Relaxed structures: Hf3Be on amorphous ZrO2

The learned potential PET-MAD made the oxide and the electrode by melting and quenching. DFT then relaxed the atoms toward forces of 0.1 eV/Å.

A periodic stack of oxide and electrode (Be16Hf48O84Zr42), relaxed in r2SCAN:
190
Lattice="10.5 0 0 0 10.5 0 0 0 25.624" pbc="T T T"
Zr 3.146 2.196 0.041
Zr 1.18 6.142 0.226
O 6.798 5.194 0.256
Zr 9.309 9.383 0.621
O 3.173 0.024 0.76
Zr 10.089 2.363 0.852
O 0.594 4.247 1.001
Zr 6.712 1.138 1.079
O 4.981 2.448 1.139
O 8.253 7.641 1.097
O 0.375 7.837 1.106
O 0.167 0.365 1.27
O 7.961 2.791 1.487
O 5.146 8.316 1.478
O 7.727 9.933 1.814
O 2.389 2.233 1.945
O 4.836 5.512 1.853
O 2.074 5.974 2.111
Zr 6.926 4.47 2.209
Zr 1.851 0.024 2.384
O 2.593 8.638 2.49
Zr 6.93 8.139 2.591
Zr 3.909 7.094 2.788
O 5.801 0.845 2.96
O 10.353 2.657 2.952
O 7.485 6.196 2.963
Zr 1.138 4.226 3.072
Zr 4.182 2.303 3.165
Zr 0.918 7.571 3.278
O 5.639 3.707 3.531
O 10.353 5.822 3.493
O 0.365 9.508 3.557
O 2.902 0.718 4.007
O 2.891 3.751 4.044
O 5.418 7.606 4.001
O 8.45 0.741 4.193
O 8.15 4.159 4.171
O 8.063 8.262 4.332
O 2.57 6.919 4.406
Zr 8.781 6.257 4.801
Zr 6.503 0.726 4.902
Zr 9.37 2.51 4.881
O 4.844 1.986 5.241
Zr 9.497 9.712 5.236
O 0.522 3.886 5.335
Zr 6.362 4.037 5.467
O 0.035 7.704 5.504
O 5.068 9.839 5.483
O 0.083 0.938 5.696
O 6.876 6.031 5.797
Zr 3.457 0.434 5.934
O 7.423 2.302 5.916
Zr 6.215 8.064 5.979
Zr 2.587 3.853 6.129
O 7.425 9.892 6.231
O 4.521 4.56 6.282
Zr 2.271 7.465 6.365
O 4.353 7.607 6.744
O 2.254 9.514 6.74
O 2.441 1.95 6.937
O 1.748 5.543 6.987
Hf 10.318 4.472 7.349
Hf 0.127 1.163 7.748
Hf 9.823 7.727 7.747
Hf 7.688 5.7 7.824
Hf 8.005 2.725 7.895
Hf 7.965 10.098 8.18
Hf 4.963 4.524 8.264
Hf 4.443 7.606 8.802
Hf 1.8 9.174 8.787
Hf 2.898 2.361 8.962
Hf 2.153 5.733 9.097
Be 8.926 1.389 9.895
Hf 5.973 2.098 9.951
Hf 7.162 7.559 9.979
Hf 0.381 3.427 10.158
Hf 9.976 6.249 10.333
Hf 4.127 10.439 10.526
Hf 9.565 9.264 10.608
Be 6.957 10.217 10.635
Hf 7.978 4.068 10.816
Hf 1.13 0.723 10.967
Hf 5.006 5.369 11.042
Hf 1.976 8.18 11.518
Hf 3.51 2.695 12.001
Hf 4.917 8.155 11.965
Be 7.447 9.014 12.245
Be 6.118 3.252 12.385
Hf 8.697 1.144 12.493
Hf 1.952 5.373 12.519
Be 9.67 5.062 12.63
Hf 5.91 0.681 12.801
Hf 7.326 6.472 12.802
Hf 0.443 2.896 13.063
Hf 10.111 7.672 13.202
Hf 3.266 10.321 13.75
Hf 4.813 4.936 13.974
Hf 0.374 10.489 14.18
Hf 7.823 3.926 14.292
Be 5.163 2.364 14.721
Hf 2.218 7.58 14.715
Hf 8.03 9.357 14.727
Hf 5.228 8.105 14.775
Be 7.415 1.299 14.87
Hf 2.46 2.471 15.035
Be 8.461 6.807 15.148
Hf 0.131 5.412 15.303
Be 5.37 0.314 15.38
Be 2.749 5.159 15.392
Be 6.574 5.944 15.379
Hf 9.788 2.463 15.72
Be 4.297 3.756 16.351
Be 9.014 0.249 16.736
Be 7.096 7.483 16.65
Hf 6.75 2.562 16.904
Hf 10.199 8.257 16.888
Hf 3.34 9.142 16.939
Hf 4.614 6.35 17.01
Hf 1.091 0.614 17.199
Hf 8.245 5.276 17.204
Be 2.02 6.6 17.239
Hf 1.691 4.037 17.448
Hf 4.092 1.487 17.486
Hf 6.399 9.767 17.474
O 6.314 1.171 18.432
O 7.025 3.966 18.42
Be 9.721 1.667 18.566
O 10.335 7.919 18.898
O 5.076 5.878 18.992
O 0.61 1.19 19.196
O 8.43 5.927 19.226
O 0.843 3.893 19.301
O 6.865 9.292 19.41
O 3.881 1.976 19.519
Zr 5.142 3.766 19.528
Zr 0.083 5.944 19.477
O 8.707 2.118 19.604
Zr 6.666 7.215 19.568
Zr 3.275 6.656 19.882
Zr 0.502 9.613 19.856
Zr 3.857 9.883 20.069
Zr 7.273 0.683 20.25
Zr 2.021 2.473 20.254
Zr 8.216 3.988 20.257
O 3.446 4.405 20.584
O 4.882 7.992 20.587
O 2.338 8.558 20.575
O 9.113 10.133 20.55
O 6.498 2.7 20.798
O 1.516 6.215 20.8
O 6.488 5.136 20.947
O 5.277 0.334 21.167
O 2.139 0.513 21.178
O 9.759 5.029 21.218
O 7.266 7.848 21.803
O 10.405 8.151 21.75
O 3.504 6.617 22.195
O 1.715 2.986 22.27
O 8.491 3.194 22.276
Zr 8.771 9.121 22.341
O 7.442 0.304 22.464
Zr 1.678 7.572 22.48
O 4.581 2.94 22.626
Zr 5.408 7.424 22.598
Zr 6.422 3.906 22.688
Zr 3.136 4.461 22.702
O 10.084 0.366 23.064
Zr 5.35 0.823 23.135
Zr 1.598 0.691 23.22
Zr 9.801 4.734 23.236
O 4.697 9.178 23.288
O 5.13 5.339 23.395
O 7.879 5.426 23.362
O 1.365 5.707 23.547
Zr 8.615 1.652 23.639
O 1.879 9.225 23.639
O 3.515 1.017 23.992
O 6.648 2.264 24.021
O 8.746 8.658 24.381
O 9.601 3.198 24.58
O 5.878 7.393 24.676
O 9.82 6.034 24.913
O 1.26 1.828 24.992
O 3.328 4.194 24.957
Zr 7.885 6.709 24.976
O 5.76 0.043 25.235
O 3.214 7.094 25.441
Zr 4.254 9.11 25.396
O 8.613 0.854 25.529
Zr 4.746 5.682 25.477

A periodic stack of oxide and electrode (Be16Hf48O84Zr42), relaxed in r2SCAN:
190
Lattice="10.5 0 0 0 10.5 0 0 0 25.7026" pbc="T T T"
Zr 4.387 0.244 0.012
O 8.39 6.862 0.008
O 3.37 8.987 0.146
Zr 2.131 3.36 0.304
Zr 9.282 3.229 0.646
Zr 6.909 5.532 0.659
O 3.012 1.548 0.763
O 0.398 2.12 1.134
O 0.47 4.625 1.14
O 7.665 2.147 1.25
O 3.159 6.659 1.28
O 0.242 7.138 1.425
Zr 9.119 8.511 1.394
O 5.424 0.878 1.636
Zr 2.109 8.51 1.728
O 8.303 10.347 1.823
O 3.326 3.79 2.011
O 8.396 4.705 1.983
O 0.389 9.62 2.013
O 5.77 5.171 2.265
O 3.228 10.029 2.598
Zr 3.886 1.834 2.679
O 7.866 7.652 2.654
Zr 0.237 0.973 2.846
Zr 10.451 5.547 3.037
Zr 3.71 5.665 2.994
Zr 7.152 0.948 3.109
O 9.073 2.012 3.406
O 5.753 2.569 3.367
O 1.916 1.815 3.533
Zr 7.045 4.295 3.648
O 2.508 7.782 3.577
O 5.949 9.783 3.634
O 1.753 5.294 3.8
O 4.917 7.198 3.895
O 10.22 7.135 4.323
Zr 4.098 9.173 4.261
O 9.308 4.482 4.427
Zr 7.173 8.324 4.434
O 4.869 4.499 4.641
O 8.22 10.052 4.607
O 4.114 1.02 4.767
O 0.136 0.6 4.936
O 7.166 5.973 4.895
O 7.251 2.712 5.161
Zr 1.481 7.422 5.376
Zr 9.306 2.503 5.49
Zr 2.103 1.192 5.623
O 2.495 9.448 5.627
Zr 5.193 2.671 5.728
Zr 5.26 6.159 5.88
O 5.482 8.385 5.928
O 3.122 6.236 6.009
Zr 8.916 5.88 6.166
O 0.714 2.736 6.341
O 8.36 7.947 6.271
Zr 9.541 9.785 6.313
O 3.25 2.843 6.484
O 0.482 5.851 6.467
Zr 1.98 4.446 6.723
O 8.807 3.998 6.945
O 0.471 8.431 7.037
O 8.939 1.198 7.056
O 5.634 4.167 7.235
Be 3.294 6.743 7.606
Hf 2.239 9.556 7.835
Hf 5.218 8.742 7.934
Hf 0.345 1.508 8.318
Hf 0.713 6.732 8.439
Hf 7.836 7.927 8.411
Be 4.477 0.545 8.721
Hf 7.799 0.43 8.776
Hf 3.07 2.641 8.824
Hf 5.577 5.687 8.755
Hf 8.62 3.703 8.932
Hf 5.872 2.694 8.962
Be 2.81 5.208 9.022
Hf 10.311 9.341 9.628
Hf 3.092 7.453 10.256
Hf 0.832 4.234 10.419
Hf 9.045 6.242 10.39
Hf 2.169 0.297 10.566
Be 6.866 4.464 10.695
Be 4.365 1.752 10.865
Hf 5.33 9.858 10.906
Hf 9.74 1.522 11.103
Hf 4.327 4.326 11.146
Hf 6.307 7.078 11.226
Hf 8.282 9.125 11.473
Be 8.733 4.026 11.764
Hf 6.809 1.948 11.873
Hf 0.501 7.685 12.143
Be 2.159 5.514 12.362
Hf 2.099 2.485 12.699
Be 4.472 0.992 12.799
Be 8.628 6.569 12.869
Hf 3.007 9.391 12.972
Hf 4.335 6.633 13.064
Hf 6.736 4.751 13.377
Hf 0.509 0.027 13.488
Be 4.754 2.93 13.457
Hf 0.005 4.936 13.662
Hf 8.668 2.552 14.123
Be 7.125 7.409 14.098
Hf 5.461 9.485 14.171
Hf 8.238 10.125 14.192
Be 6.128 1.561 14.321
Hf 3.089 4.393 14.695
Hf 2.126 7.188 14.717
Hf 9.852 7.701 14.975
Hf 3.419 1.261 15.259
Hf 0.792 2.358 15.591
Be 1.663 9.63 15.732
Hf 8.239 5.279 15.874
Hf 5.403 6.272 15.894
Be 7.122 0.872 16.091
Hf 5.91 3.426 16.131
Hf 7.086 8.652 16.54
Hf 9.703 10.296 16.817
Hf 0.636 5.354 16.853
Be 3.109 6.256 16.911
Hf 3.986 8.74 16.916
Be 1.533 7.835 17.157
Hf 8.771 2.608 17.268
Hf 3.145 3.534 17.63
Hf 5.128 0.968 17.794
O 8.431 8.723 18.145
Hf 1.978 0.39 18.159
O 5.489 9.357 18.429
O 1.318 4.485 18.696
O 0.125 10.015 18.653
Hf 5.66 5.414 18.948
Zr 10.269 8.017 19.093
O 9.047 2.798 19.298
O 3.859 4.531 19.471
Zr 2.392 6.214 19.477
O 5.809 1.293 19.636
Zr 7.021 8.659 19.677
O 9.772 5.958 19.886
O 6.386 3.865 20.084
Zr 3.746 9.325 20.127
O 2.17 0.244 20.201
Zr 0.098 3.929 20.228
O 7.908 0.013 20.331
O 6.804 6.649 20.289
O 4.154 7.056 20.255
Zr 4.582 2.778 20.42
Zr 7.52 2.074 20.474
O 1.325 7.74 20.542
O 8.93 8.286 20.933
O 5.608 8.993 21.202
O 1.627 4.995 21.326
O 0.594 2.367 21.491
Zr 8.743 6.282 21.647
O 3.214 2.713 21.93
O 9.18 4.272 21.852
Zr 5.176 6.912 22.047
Zr 8.928 10.109 22.038
Zr 2.188 0.883 22.113
O 8.664 1.601 22.148
O 5.912 2.003 22.071
O 3.007 9.258 22.134
O 4.877 4.782 22.471
Zr 1.387 8.11 22.59
O 0.425 9.948 22.58
Zr 5.223 10.448 22.68
Zr 2.74 4.469 22.931
O 3.185 6.644 22.949
O 7.119 6.789 22.889
O 10.161 6.806 23.077
Zr 9.967 2.881 23.21
O 7.32 9.806 23.185
O 5.036 8.314 23.617
O 3.619 0.577 23.743
Zr 5.589 3.238 23.801
O 1.389 2.862 23.982
Zr 7.039 8.139 24.514
O 5.915 1.303 24.584
O 9.682 4.408 24.639
O 3.893 3.56 24.695
O 1.474 7.775 24.702
O 9.056 1.82 24.756
O 2.034 5.272 24.823
O 6.916 4.089 25.014
Zr 3.596 7.171 24.965
Zr 0.185 6.17 25.172
O 8.748 9.303 25.235
O 5.592 6.711 25.447
Zr 7.622 0.574 25.617
O 6.167 9.512 25.695

A periodic stack of oxide and electrode (Be16Hf48O84Zr42), relaxed in r2SCAN:
190
Lattice="10.5 0 0 0 10.5 0 0 0 25.4113" pbc="T T T"
Zr 3.844 3.882 0.128
Zr 7.4 9.339 0.085
O 8.998 3.316 0.217
O 5.526 5.119 0.164
Zr 7.235 2.019 0.28
O 1.444 8.027 0.392
O 5.138 2.229 0.529
O 2.498 5.333 0.713
O 0.653 0.585 0.881
O 9.434 8.78 0.879
O 8.401 0.541 1.096
O 5.886 10.486 1.103
O 3.146 10.236 1.307
O 7.905 5.658 1.364
Zr 5.833 6.652 1.473
O 0.852 3.161 1.691
O 4.393 8.017 1.674
O 10.422 5.734 1.821
O 7.115 8.243 1.951
Zr 2.305 1.547 2.106
O 7.182 2.944 2.133
Zr 2.113 8.618 2.223
O 3.556 3.429 2.294
Zr 9.086 7.27 2.274
Zr 9.102 3.943 2.397
Zr 9.774 -0.001 2.481
Zr 1.827 4.91 2.695
Zr 5.176 9.558 2.84
Zr 5.485 2.396 3.064
O 2.287 6.83 3.064
O 0.139 8.417 3.09
O 1.377 0.036 3.243
O 4.009 0.909 3.297
O 9.599 1.936 3.292
O 5.6 5.913 3.251
O 6.389 0.667 3.749
O 8.12 4.744 3.919
O 0.162 4.315 4
O 3.448 8.961 3.965
O 8.807 9.792 4.115
O 2.154 2.244 4.26
O 6.155 8.532 4.36
O 8.657 7.135 4.48
O 2.813 5.054 4.624
O 5.402 3.252 4.843
Zr 0.242 2.412 4.914
Zr 6.59 6.478 4.871
Zr 2.624 0.104 5.067
Zr 2.959 7.111 5.124
Zr 7.125 10.079 5.28
O 0.59 6.626 5.361
Zr 10.106 8.565 5.379
Zr 3.434 3.425 5.536
Zr 9.414 5.32 5.474
O 1.646 8.857 5.71
O 0.292 0.622 5.843
O 4.827 6.674 5.925
O 3.812 1.343 6.286
O 7.404 1.414 6.354
O 9.579 3.169 6.426
O 7.41 5.085 6.403
O 8.692 9.667 6.615
O 1.696 3.133 6.693
Zr 6.422 3.17 6.89
Be 0.859 6.435 6.861
Hf 9.29 1.085 7.333
O 4.373 3.801 7.297
Hf 4.768 0.052 7.661
Hf 5.137 7.618 7.787
Hf 2.173 8.69 7.763
Hf 0.275 3.911 8.092
Hf 2.844 2.189 8.278
Be 2.392 6.177 8.282
Hf 7.67 5.742 8.406
Hf 8.073 8.809 8.351
Be 7.11 1.126 9.048
Hf 10.493 6.911 9.145
Be 0.162 9.889 9.105
Hf 4.665 4.653 9.214
Be 5.317 1.9 9.37
Be 6.955 3.403 9.427
Be 8.749 2.422 9.569
Be 8.747 0.261 10.133
Be 5.787 6.831 10.289
Hf 2.85 10.191 10.325
Hf 0.671 1.734 10.36
Hf 5.883 9.725 10.387
Hf 3.232 7.356 10.49
Hf 1.942 4.461 10.558
Be 6.758 5.04 10.906
Hf 9.29 4.362 11.147
Hf 8.297 7.408 11.066
Hf 3.667 2.337 11.281
Hf 0.108 9.388 11.574
Hf 6.739 2.354 11.778
Hf 0.656 6.553 11.994
Be 9.286 1.65 12.082
Hf 4.386 5.219 12.244
Be 1.94 0.717 12.503
Hf 7.812 9.99 12.706
Hf 5.35 7.871 12.782
Hf 4.87 0.25 13.118
Hf 1.157 3.198 13.318
Hf 7.62 5.737 13.366
Hf 2.336 8.789 13.593
Be 10.166 5.256 14.062
Hf 4.517 3.083 14.159
Hf 10.422 0.475 14.305
Hf 8.683 3.129 14.288
Hf 10.045 7.885 14.266
Be 2.666 0.983 14.429
Hf 2.327 5.823 14.365
Hf 7.222 8.223 15.122
Hf 5.397 5.995 15.204
Hf 7.107 0.712 15.252
Be 1.733 2.298 15.847
Hf 4.416 9.033 15.751
Hf 8.388 5.976 16.328
Hf 0.408 4.553 16.407
Hf 6.534 3.331 16.539
Hf 4.353 1.26 16.574
Hf 1.45 7.366 16.58
Hf 3.515 4.188 16.789
Hf 1.668 10.296 16.778
Be 3.776 6.864 16.972
Hf 9.276 9.278 17.041
Hf 9.764 1.729 17.149
Hf 6.037 7.406 17.965
O 1.073 5.92 18.101
Hf 6.869 0.442 18.187
O 6.975 2.611 18.554
O 4.743 0.945 18.699
O 3.262 4.058 18.827
O 2.051 10.141 18.791
Zr 3.978 9.406 18.911
O 9.955 8.349 18.954
Zr 7.507 4.703 19.092
O 10.352 1.786 19.227
O 6.19 9.317 19.345
Zr 4.866 2.907 19.356
Zr 2.95 6.027 19.362
Zr 0.147 10.215 19.616
Zr 10.387 6.311 19.742
O 4.454 7.449 19.651
O 6.813 6.545 19.848
Zr 8.024 8.481 19.959
O 9.213 4.615 20.165
O 1.71 7.428 20.469
Zr 10.414 3.109 20.725
O 1.212 4.839 20.708
O 6.168 3.866 20.83
O 9 10.046 20.991
O 3.901 2.43 21.185
O 3.92 5.351 21.185
O 9.245 7.179 21.201
O 3.773 9.949 21.154
Zr 5.59 6.465 21.513
O 1.225 10.093 21.452
O 6.582 0.941 21.712
O 6.945 8.383 21.917
O 1.44 2.547 22.026
O 9.068 2.462 21.973
Zr 2.63 0.889 22.132
Zr 2.265 8.234 22.213
Zr 2.513 4.376 22.325
Zr 5.664 2.69 22.413
O 4.333 7.821 22.384
Zr 5.427 9.692 22.386
Zr 8.542 0.677 22.587
O 7.086 5.86 22.83
Zr 8.656 7.437 23.076
O 4.451 1.021 23.239
O 2.273 6.264 23.196
O 0.446 7.948 23.407
O 4.097 3.777 23.514
O 8.872 9.348 23.837
O 2.365 9.974 23.792
O 10.305 0.995 23.896
O 6.889 3.305 24.002
O 1.188 4.133 24.139
O 7.182 0.632 24.2
O 9.49 5.908 24.238
O 5.368 9.307 24.353
Zr 7.587 5.128 24.725
Zr 0.357 9.615 24.704
Zr 1.014 6.218 24.776
O 7.293 7.369 24.858
Zr 0.444 2.524 25.122
Zr 4.282 0.329 25.184
O 2.617 2.083 25.4

A periodic stack of oxide and electrode (Be16Hf48O84Zr42), relaxed in r2SCAN:
190
Lattice="10.5 0 0 0 10.5 0 0 0 25.4938" pbc="T T T"
O 7.87 0.136 0.144
Zr 7.538 5.384 0.059
Zr 6.815 1.998 0.325
O 8.545 3.132 0.263
Zr 4.138 5.917 0.337
O 1.983 6.175 0.388
O 8.163 7.358 0.976
O 10.312 1.377 1.054
O 3.816 7.899 1.064
O 10.247 9.173 1.253
O 0.447 3.88 1.473
O 3.371 4.336 1.54
O 2.47 10.363 1.45
O 5.171 1.57 1.563
O 6.072 9.162 1.835
O 5.54 6.166 1.943
O 7.99 4.71 2.062
O 0.097 6.701 2.115
O 7.576 1.829 2.331
Zr 1.657 5.372 2.312
Zr 9.241 2.998 2.37
Zr 0.804 0.175 2.465
Zr 3.901 2.587 2.747
Zr 9.06 7.973 2.721
Zr 4.701 7.799 2.862
Zr 6.471 0.278 3.157
O 2.112 1.689 3.376
O 2.809 6.877 3.425
O 8.248 9.711 3.431
Zr 6.673 5.186 3.455
O 5.037 3.962 3.645
O 10.068 1.465 3.686
O 0.195 9.175 3.868
O 7.847 6.894 3.995
O 10.005 4.04 4.085
O 2.331 4.184 4.143
O 4.82 1.207 4.184
O 5.407 9.139 4.335
O 5.308 6.472 4.556
Zr 0.907 2.739 4.772
O 7.483 1.051 5.043
O 7.479 4.101 4.988
Zr 9.248 0.01 5.186
Zr 3.879 5.1 5.203
Zr 1.36 7.971 5.214
O 2.512 9.653 5.443
O 10.49 6.535 5.823
Zr 6.579 7.663 5.765
Zr 4.371 10.418 5.758
Zr 9.107 4.867 6.011
O 2.698 6.616 6.124
O 0.355 1.239 6.173
Zr 6.721 2.59 6.229
O 4.969 3.716 6.248
O 8.032 9.076 6.159
O 0.513 3.906 6.534
O 7.927 6.432 6.73
O 5.253 8.856 6.854
O 5.623 0.929 7.034
Hf 9.454 7.901 7.255
Hf 1.422 10.265 7.279
Hf 1.349 5.582 7.525
Hf 3.941 7.392 7.683
Hf 10.327 2.463 8.002
Hf 4.793 4.491 8.157
Hf 6.841 9.816 8.178
Hf 4.716 1.738 8.739
Hf 6.969 6.345 8.715
Be 9.696 9.983 8.767
Be 9.556 5.511 9.14
Hf 7.574 3.452 9.157
Be 8.526 1.106 9.32
Hf 1.157 8.041 9.328
Hf 3.636 9.745 9.675
Hf 2.283 3.573 9.826
Hf 1.077 0.63 10.124
Hf 8.568 8.161 10.291
Be 5.786 8.286 10.337
Hf 3.433 6.501 10.416
Hf 6.187 0.519 10.878
Hf 5.406 3.785 11.2
Hf 10.261 2.999 11.304
Hf 0.566 5.798 11.296
Hf 8.992 0.271 11.694
Hf 3.547 1.646 11.824
Be 7.606 2.685 11.792
Hf 8.17 5.361 11.919
Hf 0.593 8.62 12.125
Hf 5.477 6.611 12.372
Hf 2.826 4.478 12.592
Hf 3.849 9.363 12.622
Be 2.55 7.047 12.809
Hf 1.002 0.816 13.122
Hf 7.06 8.989 13.258
Be 10.149 4.683 13.45
Be 6.6 4.066 13.623
Hf 5.955 1.341 13.807
Hf 8.848 2.214 14.008
Be 1.234 6.019 14.19
Be 9.664 9.835 14.184
Hf 9.404 7.234 14.304
Be 3.282 0.908 14.399
Hf 1.241 3.144 14.776
Be 8.533 4.64 14.857
Hf 1.704 8.925 14.931
Hf 3.702 6.426 15.109
Hf 6.687 6.404 15.12
Hf 4.17 3.382 15.187
Hf 4.69 9.496 15.49
Be 0.021 0.671 15.617
Be 10.364 5.054 15.688
Be 6.935 3.531 15.834
Hf 7.772 10.479 15.954
Be 0.833 6.871 16.201
Hf 2.428 1.054 16.82
Hf 5.699 1.578 17.091
Hf 9.413 2.552 17.115
Hf 9.916 8.854 17.085
Hf 2.152 4.718 17.195
Hf 5.309 5.27 17.477
Hf 6.231 8.325 17.548
Hf 8.753 5.753 17.624
Hf 2.911 7.763 17.702
O 0.19 2.069 18.655
O 4.925 6.987 18.771
O 2.735 1.025 18.887
O 0.199 9.246 18.91
O 7.258 5.426 19.074
O 5.547 1.478 19.183
O 2.225 4.169 19.204
O 10.131 5.609 19.18
O 4.955 4.235 19.345
Zr 7.565 0.206 19.446
O 2.062 7.046 19.397
O 6.021 9.162 19.492
Zr 7.03 3.432 19.583
Zr 0.743 0.475 19.902
Zr 3.643 2.711 19.864
Zr 0.099 3.787 19.875
Zr 10.408 7.462 19.946
Zr 4.231 10.159 19.948
Zr 3.684 5.814 20.094
Zr 7.031 7.224 20.093
O 8.379 8.83 20.281
O 9.376 0.701 20.708
O 2.319 9.755 20.721
O 8.794 3.75 20.924
O 1.438 2.12 21.118
O 4.046 1.276 21.348
O 5.545 6.317 21.338
O 8.786 6.727 21.409
O 6.375 3.102 21.543
O 6.954 0.292 21.643
O 3.456 4.104 21.615
O 0.67 4.939 21.612
O 3.003 6.929 21.784
O 0.188 8.776 21.791
O 4.606 9.156 21.875
Zr 8.242 1.999 22.06
Zr 8.681 9.236 22.263
Zr 2.115 8.717 22.507
Zr 9.388 5.275 22.71
Zr 5.271 0.471 22.905
Zr 2.396 1.958 22.932
Zr 2.202 5.374 22.939
Zr 5.134 7.424 22.968
Zr 5.584 3.832 23.236
O 6.888 8.544 23.166
O 9.117 0.432 23.259
O 9.566 3.263 23.284
O 2.993 10.496 23.43
O 7.359 5.02 23.476
O 0.711 6.649 23.474
O 4.291 2.265 23.69
O 6.769 1.937 23.755
O 4.217 5.377 23.814
O 1.795 3.693 24.022
O 3.429 7.862 24.042
O 0.883 1.344 24.24
O 9.137 8.539 24.364
O 1.227 9.038 24.626
O 5.248 9.966 24.747
O 9.513 5.542 24.892
Zr 0.079 3.065 25.03
O 5.975 6.902 24.964
Zr 10.025 10.386 24.993
Zr 3.279 9.493 25.349
O 5.947 4.005 25.449
Zr 0.149 7.28 25.431
Zr 7.046 8.804 25.356

A periodic stack of oxide and electrode (Be16Hf48O84Zr42), relaxed in r2SCAN:
190
Lattice="10.5 0 0 0 10.5 0 0 0 25.3272" pbc="T T T"
Zr 1.999 8.223 0.172
Zr 9.545 0.405 0.342
Zr 1.997 2.8 0.286
Zr 9.649 5.823 0.471
Zr 7.34 2.999 0.577
O 3.204 4.352 0.658
O 0.669 9.638 0.768
O 0.887 6.727 0.9
O 3.549 6.786 0.912
O 5.844 9.656 1.056
O 6.179 7.013 1.165
O 3.196 1.442 1.276
O 0.542 1.637 1.269
O 5.833 4.383 1.54
O 8.579 4.42 1.546
O 5.867 1.748 1.641
O 0.788 4.194 1.643
O 3.105 9.253 1.569
O 8.541 9.591 1.707
O 8.425 1.666 1.877
O 8.87 6.936 1.992
Zr 2.3 5.532 2.134
Zr 1.842 0.259 2.326
Zr 4.694 8.015 2.255
Zr 6.999 0.117 2.598
Zr 7.261 5.835 2.639
Zr 9.973 2.869 3.001
Zr 5.247 3.104 3.213
O 3.497 4.399 3.356
O 3.111 7.091 3.448
Zr 9.426 8.407 3.356
O 0.161 10.026 3.358
O 5.403 9.463 3.545
O 5.654 6.785 3.743
O 3.793 1.826 3.84
O 1.241 2.022 3.783
O 6.971 4.078 3.798
O 0.49 7.075 3.841
O 6.295 1.367 4.212
O 9.922 4.326 4.24
O 7.918 9.519 4.314
O 2.517 10.115 4.269
O 8.089 6.611 4.483
O 9.275 1.578 4.62
Zr 4.487 0.238 4.901
Zr 1.947 8.145 4.967
Zr 2.635 3.067 5.15
Zr 4.098 6.022 5.111
Zr 0.476 0.443 5.245
Zr 6.543 8.165 5.318
O 4.76 3.85 5.405
O 2.059 5.038 5.439
Zr 10.025 6.019 5.469
O 4.296 8.42 5.675
Zr 7.005 4.622 5.795
Zr 7.816 0.966 5.927
O 6.149 10.162 6.136
O 3.653 1.461 6.393
O 1.066 2.13 6.422
O 6.873 2.678 6.523
O 6.121 6.357 6.48
O 1.85 9.73 6.774
O 9.582 10.409 6.789
O 8.749 4.601 6.901
Hf 4.874 2.894 7.445
Hf 2.184 5.865 7.375
Hf 0.08 8.55 7.367
Hf 3.511 8.57 7.628
Be 6.337 9.758 7.605
Hf 0.083 3.476 7.727
Hf 7.907 6.785 8.01
Hf 2.256 1.181 8.071
Hf 5.154 5.568 8.34
Be 10.421 6.193 8.263
Hf 7.678 3.356 8.502
Hf 8.983 0.321 8.82
Be 6.485 0.881 8.957
Be 1.374 7.238 9.432
Be 4.411 10.488 9.351
Hf 2.662 3.928 9.64
Hf 6.45 8.742 9.829
Hf 1.933 9.596 10.319
Hf 0.435 1.998 10.376
Hf 5.501 2.744 10.446
Hf 3.936 7.076 10.364
Hf 9.346 8.207 10.449
Hf 10.328 5.082 10.569
Hf 6.941 5.706 10.961
Hf 8.428 3.062 11.494
Be 4.557 9.621 11.466
Hf 7.633 0.346 11.738
Hf 3.092 1.535 11.721
Hf 1.512 7.104 12.018
Hf 3.845 4.682 12.356
Hf 0.217 0.172 12.702
Hf 6.835 8.191 12.75
Be 2.79 9.679 12.774
Hf 1.066 3.462 12.949
Hf 3.961 7.532 13.439
Hf 8.995 5.136 13.456
Hf 9.662 7.945 13.525
Hf 6.306 2.929 13.591
Hf 5.253 0.206 13.805
Be 2.321 0.571 14.237
Hf 8.805 2.183 14.535
Hf 6.187 5.737 14.456
Hf 1.28 5.854 14.62
Hf 3.682 2.666 14.703
Be 3.713 5.209 14.935
Be 5.615 8.335 15.044
Hf 1.505 8.692 14.991
Be 1.01 2.088 15.165
Hf 7.931 9.763 15.197
Be 0.043 0.213 15.269
Be 3.822 9.498 15.47
Be 10.298 3.98 15.673
Hf 6.29 1.703 16.627
Hf 9.755 6.994 16.631
Be 5.625 9.57 16.585
Hf 7.91 4.295 16.74
Hf 3.593 7.222 16.692
Hf 2.397 0.631 16.867
Hf 2.071 3.91 16.855
Hf 6.709 7.128 17.134
Be 10.344 9.566 17.086
Hf 5.027 4.598 17.229
Hf 10.024 1.763 17.258
Hf 8.043 10.008 18.139
O 10.156 6.552 18.558
O 2.994 7.355 18.691
O 6.646 1.181 18.753
O 2.845 0.464 18.875
O 8.386 4.11 18.943
O 1.731 4.207 18.98
O 10.266 2.518 19.218
O 6.644 7.113 19.205
O 4.921 4.849 19.314
Zr 1.78 2.075 19.562
Zr 10.28 4.792 19.609
O 5.135 9.739 19.632
Zr 3.112 5.6 19.698
Zr 3.178 9.11 19.671
Zr 8.286 2.095 19.765
Zr 6.862 5.122 19.852
Zr 10.107 8.038 19.991
O 8.304 9.113 20.002
O 1.184 9.294 20.264
Zr 5.264 1.198 20.405
O 3.595 2.456 20.389
O 6.543 2.96 20.643
O 1.097 6.438 20.739
Zr 6.332 8.48 20.679
O 8.824 6.163 20.875
O 4.374 7.614 21.076
O 0.17 4.021 21.444
O 9.045 1.319 21.526
O 6.671 10.487 21.474
O 2.871 4.689 21.633
O 3.26 9.89 21.635
O 1.405 1.6 21.695
O 6.394 5.381 21.885
O 10.037 8.829 22.083
Zr 1.223 10.125 22.247
O 4.969 1.87 22.324
Zr 3.153 2.792 22.446
O 7.266 8.125 22.545
Zr 8.441 10.028 22.46
O 8.332 3.769 22.566
Zr 1.277 5.533 22.557
Zr 6.28 3.418 22.774
Zr 8.118 5.974 22.843
Zr 9.989 2.625 22.901
Zr 3.873 8.28 22.953
O 10.318 0.515 23.622
O 4.478 4.12 23.605
O 2.425 6.883 23.634
O 1.375 3.493 23.726
O 10.058 5.537 23.751
O 2.203 9.337 23.834
O 5.248 7.076 24.037
O 5.008 9.64 24.021
O 3.163 1.669 24.208
O 7.993 10.007 24.432
O 6.252 2.011 24.473
O 6.897 4.651 24.497
O 8.273 7.01 24.703
O 9.048 2.402 24.788
Zr 6.694 8.38 24.854
Zr 4.774 0.822 25.217
Zr 4.926 5.36 25.155
